Relaxed crystal structures

LiAuO2 (C2/m), relaxed in r2SCAN+rVV10:
{"group": "C2/m", "cell": {"a": 5.883, "b": 2.973, "c": 6.006, "beta": 122.92}, "sites": [["Au", "2a", 0, 0, 0], ["Li", "2d", 0, 0.5, 0.5], ["O", "4i", 0.6601, 0, 0.2701]]}

LiAuS2 (P42/mmc), relaxed in r2SCAN+rVV10:
{"group": "P4_2/mmc", "cell": {"a": 3.672, "c": 11.809}, "sites": [["Au", "2a", 0, 0, 0], ["Li", "2f", 0.5, 0.5, 0.25], ["S", "4i", 0, 0.5, 0.1272]]}

LiAuSe2 (C2/c), relaxed in r2SCAN+rVV10:
{"group": "C2/c", "cell": {"a": 5.928, "b": 9.652, "c": 6.421, "beta": 116.5}, "sites": [["Au", "4a", 0, 0, 0], ["Li", "4e", 0, 0.6132, 0.25], ["Se", "8f", 0.6792, 0.1497, 0.7062]]}

LiCuO2 (P21/c), relaxed in r2SCAN+rVV10:
{"group": "P2_1/c", "cell": {"a": 4.867, "b": 6.014, "c": 4.921, "beta": 104.61}, "sites": [["Cu", "4e", 0.2354, 0.1266, -0.0035], ["Li", "4e", 0.263, 0.6221, 0.0051], ["O", "4e", -0.0132, 0.0885, 0.2187], ["O", "4e", 0.4479, 0.3354, 0.2363]]}

LiCuO2 (P41212), relaxed in r2SCAN+rVV10:
{"group": "P4_12_12", "cell": {"a": 5.984, "c": 7.763}, "sites": [["Cu", "8b", 0.0082, 0.2502, 0.1191], ["Li", "8b", -0.0089, 0.7483, 0.1212], ["O", "8b", 0.217, 0.0238, 0.1163], ["O", "8b", 0.788, 0.4667, 0.1051]]}
